Relaxed structures: Fm-3m Xe(110) on P2/c YTaO4(11-1)

5 cells of Xe(110) on 3 of YTaO4(11-1), with [1-12] along [011]; the film is strained by +3.7% and +1.0% in the plane and −0.5% along its normal. The learned potential PET-MAD placed the film on the substrate, for up to three pairs of terminations. DFT then relaxed up to 6 Å on each side of the interface, with the rest of the substrate held and the rest of the film rigid, and the same atoms of each slab alone.

The interface (O144Ta36Xe45Y36), relaxed in r2SCAN+rVV10:
261
Lattice="-3.6012 6.6743 0 -17.175 -6.6743 0 0 0 51.84" pbc="T T F"
O -16.258 -1.92 6.69
O -9.333 -1.92 6.69
O -6.009 4.754 6.69
O -17.256 -5.815 6.991
O -13.932 0.859 6.991
O -7.006 0.859 6.991
O -19.348 -1.536 7.101
O -12.423 -1.536 7.101
O -5.497 -1.536 7.101
O -14.439 -5.361 7.424
O -11.115 1.313 7.424
O -4.189 1.313 7.424
O -12.073 -3.941 7.809
Ta -17.584 -2.573 7.816
Ta -10.659 -2.573 7.816
Y -15.944 0.474 7.83
Y -9.018 0.474 7.83
Y -2.093 0.474 7.83
O -8.749 2.734 7.809
O -1.823 2.734 7.809
Ta -7.335 4.101 7.816
Y -14.178 -3.045 7.892
Ta -19.478 0.176 7.946
Ta -12.552 0.176 7.946
Ta -5.627 0.176 7.946
Y -10.854 3.629 7.892
Y -3.928 3.63 7.892
O -16.266 -3.522 8.775
O -9.341 -3.522 8.775
O -6.016 3.153 8.775
O -17.633 -0.987 8.867
O -14.324 -0.956 8.913
O -10.707 -0.987 8.867
O -7.398 -0.956 8.913
O -3.782 -0.987 8.867
O -4.074 5.718 8.913
O -15.97 -6.069 9.908
O -12.646 0.606 9.908
O -5.72 0.606 9.908
O -13.87 -3.523 10.111
O -15.995 0.8 10.087
O -9.069 0.8 10.087
O -2.144 0.8 10.087
O -10.546 3.152 10.111
O -3.62 3.152 10.111
O -18.092 -3.043 10.762
O -11.166 -3.043 10.762
Ta -14.335 -0.443 10.817
Ta -7.41 -0.443 10.817
O -7.842 3.631 10.762
Ta -4.086 6.231 10.817
Y -15.983 -3.971 10.952
Y -12.659 2.704 10.952
Y -5.734 2.704 10.952
Y -17.803 -0.733 11.088
Y -10.877 -0.733 11.088
Y -3.952 -0.733 11.088
Ta -12.514 -4.245 11.184
O -15.696 -1.642 11.249
O -8.77 -1.642 11.249
Ta -9.189 2.43 11.184
Ta -2.264 2.43 11.184
O -5.446 5.032 11.249
O -17.762 -5.447 11.917
O -19.89 -1.195 11.854
O -12.965 -1.195 11.854
O -6.039 -1.195 11.854
O -14.437 1.227 11.917
O -7.512 1.227 11.917
O -14.234 -5.332 12.078
O -10.91 1.342 12.078
O -3.984 1.342 12.078
O -12.637 -3.771 13.104
O -9.312 2.903 13.104
O -2.387 2.903 13.104
O -16.035 -3.656 13.264
O -17.507 -1.234 13.328
O -10.582 -1.234 13.328
O -3.656 -1.234 13.328
O -12.71 3.018 13.264
O -5.785 3.018 13.264
O -14.765 -0.791 13.948
O -7.84 -0.791 13.948
O -4.516 5.884 13.948
Ta -14.336 -4.849 13.995
Ta -11.011 1.825 13.995
Ta -4.086 1.825 13.995
Y -19.599 -1.685 14.119
Y -12.674 -1.685 14.119
Y -5.748 -1.685 14.119
Y -17.798 -5.164 14.22
Y -14.474 1.51 14.22
Y -7.549 1.51 14.22
Ta -16.136 -2 14.343
Ta -9.211 -2 14.343
Ta -5.887 4.674 14.343
O -15.707 -6.058 14.39
O -12.382 0.616 14.39
O -5.457 0.616 14.39
O -16.566 1.059 15.011
O -9.641 1.059 15.011
O -2.715 1.059 15.011
O -14.437 -3.193 15.074
O -11.113 3.481 15.074
O -4.188 3.481 15.074
O -17.835 -3.078 15.235
O -10.91 -3.078 15.235
O -7.585 3.596 15.235
O -16.238 -1.517 16.26
O -9.312 -1.517 16.26
O -5.988 5.157 16.26
O -19.636 -1.402 16.421
O -12.71 -1.402 16.421
O -5.785 -1.402 16.421
O -17.507 -5.654 16.484
O -14.183 1.02 16.484
O -7.258 1.02 16.484
O -14.765 -5.211 17.105
O -11.441 1.463 17.105
O -4.516 1.463 17.105
Ta -17.937 -2.595 17.151
Ta -11.011 -2.595 17.151
Ta -7.687 4.079 17.151
Y -16.275 0.568 17.275
Y -9.349 0.568 17.275
Y -2.424 0.569 17.275
Y -14.474 -2.91 17.376
Y -7.549 -2.91 17.376
Y -4.224 3.764 17.376
O -12.382 -3.805 17.546
Ta -19.737 0.254 17.5
Ta -12.812 0.254 17.5
Ta -5.887 0.254 17.5
O -9.058 2.87 17.546
O -2.133 2.87 17.546
O -16.566 -3.361 18.167
O -9.641 -3.361 18.167
O -18.038 -0.939 18.23
O -11.113 -0.939 18.23
O -4.188 -0.939 18.23
O -6.316 3.313 18.167
O -14.511 -0.824 18.391
O -7.585 -0.824 18.391
O -4.261 5.85 18.391
O -16.238 -5.938 19.416
O -12.914 0.737 19.416
O -5.988 0.737 19.416
O -16.305 0.86 19.585
O -9.384 0.859 19.586
O -2.454 0.858 19.584
O -14.17 -3.382 19.653
O -10.847 3.295 19.652
O -3.921 3.294 19.651
O -18.366 -2.952 20.252
O -11.441 -2.952 20.257
Ta -14.629 -0.34 20.311
Ta -7.705 -0.339 20.312
O -8.117 3.723 20.253
Ta -4.379 6.333 20.311
Y -16.261 -3.861 20.403
Y -12.937 2.815 20.407
Y -6.011 2.813 20.398
Y -18.086 -0.625 20.542
Y -11.162 -0.623 20.541
Y -4.238 -0.627 20.544
Ta -12.806 -4.15 20.688
Ta -9.482 2.527 20.687
Ta -2.554 2.524 20.684
O -15.976 -1.544 20.752
O -9.051 -1.544 20.755
O -5.727 5.131 20.759
O -20.197 -1.066 21.387
O -13.275 -1.065 21.39
O -6.351 -1.06 21.39
O -14.75 1.286 21.423
O -7.826 1.29 21.42
O -0.896 1.287 21.417
O -14.493 -5.201 21.583
O -11.176 1.478 21.581
O -4.243 1.47 21.578
O -16.427 -3.6 22.621
O -12.821 -3.634 22.596
O -9.507 -3.601 22.629
O -9.502 3.048 22.59
O -2.57 3.04 22.588
O -6.166 3.069 22.612
O -17.803 -1.071 22.727
O -10.88 -1.068 22.72
O -3.959 -1.078 22.73
Ta -14.577 -4.76 23.54
Ta -11.257 1.916 23.538
Ta -4.327 1.909 23.533
Y -19.884 -1.542 23.616
Y -12.957 -1.538 23.618
Y -6.041 -1.536 23.625
Ta -16.477 -2.02 23.679
Ta -9.551 -2.01 23.676
O -15.066 -0.644 23.706
O -8.139 -0.64 23.702
Y -14.787 1.625 23.683
Y -7.855 1.639 23.681
Y -0.934 1.628 23.677
Ta -6.218 4.651 23.664
O -4.809 6.027 23.692
O -16.021 -5.892 24.059
O -12.697 0.78 24.069
O -5.771 0.783 24.067
O -14.726 -3.058 24.393
O -11.401 3.618 24.396
O -4.462 3.614 24.387
O -16.814 1.226 24.512
O -9.882 1.225 24.491
O -2.959 1.205 24.486
O -17.799 -2.7 24.796
O -10.875 -2.662 24.803
O -7.522 3.953 24.789
Xe -5.885 -1.445 27.315
Xe -18.732 -0.321 27.456
Xe -13.093 -3.078 27.571
Xe -11.268 0.94 27.654
Xe -3.513 2.403 27.699
Xe -5.425 5.685 29.644
Xe -16.91 -3.688 29.677
Xe -14.963 0.244 29.708
Xe -7.41 1.753 29.662
Xe -9.367 -2.368 29.757
Xe -13.142 -3.035 31.896
Xe -5.57 -1.64 31.87
Xe -18.729 -0.369 31.878
Xe -11.136 0.984 31.935
Xe -3.576 2.324 31.932
Xe -16.931 -3.677 34.034
Xe -9.341 -2.343 34.034
Xe -14.937 0.327 34.034
Xe -7.347 1.662 34.034
Xe -5.352 5.667 34.034
Xe -13.136 -3.01 36.187
Xe -5.546 -1.675 36.187
Xe -18.732 -0.34 36.187
Xe -11.142 0.995 36.187
Xe -3.552 2.329 36.187
Xe -16.931 -3.677 38.339
Xe -9.341 -2.343 38.339
Xe -14.937 0.327 38.339
Xe -7.347 1.662 38.339
Xe -5.352 5.667 38.339
Xe -13.14 -3.024 40.556
Xe -5.55 -1.689 40.556
Xe -18.736 -0.354 40.556
Xe -11.146 0.981 40.556
Xe -3.556 2.316 40.556
Xe -16.951 -3.706 42.752
Xe -9.361 -2.371 42.752
Xe -14.956 0.299 42.752
Xe -7.366 1.634 42.752
Xe -5.372 5.638 42.752
Xe -13.16 -3.042 44.963
Xe -5.57 -1.707 44.963
Xe -18.756 -0.373 44.963
Xe -11.166 0.962 44.963
Xe -3.576 2.297 44.963

The strained slab of Fm-3m Xe(110) alone (Xe45), relaxed in r2SCAN+rVV10:
45
Lattice="-3.6012 6.6743 0 -17.175 -6.6743 0 0 0 30.72" pbc="T T F"
Xe -13.17 -3.084 6.588
Xe -5.579 -1.755 6.587
Xe -18.759 -0.419 6.592
Xe -11.175 0.92 6.594
Xe -3.587 2.251 6.59
Xe -16.969 -3.75 8.811
Xe -9.378 -2.418 8.803
Xe -14.969 0.246 8.799
Xe -7.384 1.583 8.797
Xe -5.392 5.586 8.804
Xe -13.156 -3.066 10.989
Xe -5.57 -1.728 10.994
Xe -18.758 -0.392 10.994
Xe -11.153 0.944 10.991
Xe -3.569 2.269 10.991
Xe -16.925 -3.693 13.204
Xe -9.335 -2.358 13.204
Xe -14.93 0.312 13.204
Xe -7.34 1.647 13.204
Xe -5.346 5.651 13.204
Xe -13.13 -3.025 15.357
Xe -5.54 -1.69 15.357
Xe -18.726 -0.356 15.357
Xe -11.135 0.979 15.357
Xe -3.545 2.314 15.357
Xe -16.925 -3.693 17.509
Xe -9.335 -2.358 17.509
Xe -14.93 0.312 17.509
Xe -7.34 1.647 17.509
Xe -5.346 5.651 17.509
Xe -13.134 -3.039 19.726
Xe -5.544 -1.704 19.726
Xe -18.73 -0.369 19.726
Xe -11.139 0.966 19.726
Xe -3.549 2.301 19.726
Xe -16.945 -3.721 21.922
Xe -9.354 -2.386 21.922
Xe -14.95 0.284 21.922
Xe -7.36 1.619 21.922
Xe -5.365 5.623 21.922
Xe -13.154 -3.058 24.133
Xe -5.564 -1.723 24.133
Xe -18.75 -0.388 24.133
Xe -11.16 0.947 24.133
Xe -3.569 2.282 24.133
